Relaxed point defects in InSb2Te4 (R-3m)

Each is one defect in a periodic cell, named by the atoms that it adds and removes. Nearby atoms may have rearranged, and its site needn't be the most stable one. Unless it was free, the lattice is the bulk crystal's, which may come from another functional.

One Te vacancy (In7Sb14Te27), relaxed in r2SCAN+rVV10:
48
Lattice="10.7266 3.7158 0 8.5813 -7.4316 0 15.0173 -16.1018 -13.9367" pbc="T T T"
In 21.388 -19.793 -13.899
In 25.769 -19.838 -13.919
In 30.039 -19.785 -13.912
In 23.617 -16.164 -13.901
In 19.358 -16.051 -13.897
In 27.867 -16.118 -13.913
In 25.742 -12.384 -13.912
Te 27.884 -18.59 -12.054
Te 25.752 -14.9 -12.092
Te 17.19 -14.849 -12.098
Te 23.58 -11.126 -12.09
Te 23.597 -18.657 -12.035
Te 19.256 -18.54 -12.029
Te 21.521 -14.84 -12.022
Sb 27.893 -13.656 -10.101
Sb 15.03 -13.601 -10.11
Sb 19.237 -13.628 -10.094
Sb 23.569 -13.644 -10.098
Sb 21.495 -9.97 -10.113
Sb 17.208 -9.858 -10.1
Sb 21.455 -17.337 -10.015
Te 19.278 -16.159 -8.404
Te 12.914 -12.396 -8.407
Te 17.149 -12.385 -8.41
Te 21.457 -12.407 -8.432
Te 19.321 -8.666 -8.427
Te 15.003 -8.632 -8.389
Te 19.303 -11.157 -5.488
Te 15.018 -11.14 -5.487
Te 8.56 -7.448 -5.492
Te 12.86 -7.405 -5.479
Te 17.174 -7.381 -5.499
Te 21.432 -7.413 -5.484
Te 15.077 -3.721 -5.515
Sb 12.847 -9.89 -3.758
Sb 17.153 -9.941 -3.785
Sb 6.435 -6.2 -3.825
Sb 10.749 -6.186 -3.798
Sb 15.058 -6.173 -3.801
Sb 19.294 -6.182 -3.801
Sb 12.865 -2.462 -3.801
Te 10.765 -8.661 -1.764
Te 17.148 -4.979 -1.782
Te 8.562 -4.898 -1.769
Te 12.875 -4.938 -1.812
Te 10.754 -1.276 -1.808
Te 6.434 -1.235 -1.806
Te 14.995 -1.217 -1.802
